Relaxed crystal structures

W3B2 (P4/mbm), relaxed in LDA:
{"group": "P4/mbm", "cell": {"a": 5.978, "c": 3.126}, "sites": [["W", "2a", 0, 0, 0], ["W", "4h", 0.1697, 0.6697, 0.5], ["B", "4g", 0.3829, 0.8829, 0]]}

Hf3B2 (P4/mbm), relaxed in r2SCAN:
{"group": "P4/mbm", "cell": {"a": 6.452, "c": 3.495}, "sites": [["Hf", "2a", 0, 0, 0], ["Hf", "4h", 0.1777, 0.6777, 0.5], ["B", "4g", 0.4001, 0.9001, 0]]}
